Relaxed surfaces of V2RuAu (P4/nmm)

Miller indices refer to the conventional cell with roughly a = 2.9 Å, c = 13.7 Å. A slab's termination, or an adsorbate's site, needn't be the most stable one. Unless it was free, the lattice is the bulk crystal's, which may come from another functional.

A (001) slab (4 Au, 4 Ru and 8 V atoms), relaxed in r2SCAN:
16
Lattice="4.0941 0 0 0 4.0901 0 0 0 26.3519" pbc="T T F"
Au 2.047 1.023 7.327
Au 0 3.068 7.327
V 0 1.023 9.16
V 2.047 3.068 9.16
Ru 2.047 1.023 10.944
Ru 0 3.068 10.944
V 0 1.023 12.385
V 2.047 3.068 12.385
V 2.047 1.023 13.967
V 0 3.068 13.967
Ru 0 1.023 15.407
Ru 2.047 3.068 15.407
V 2.047 1.023 17.192
V 0 3.068 17.192
Au 0 1.023 19.025
Au 2.047 3.068 19.025
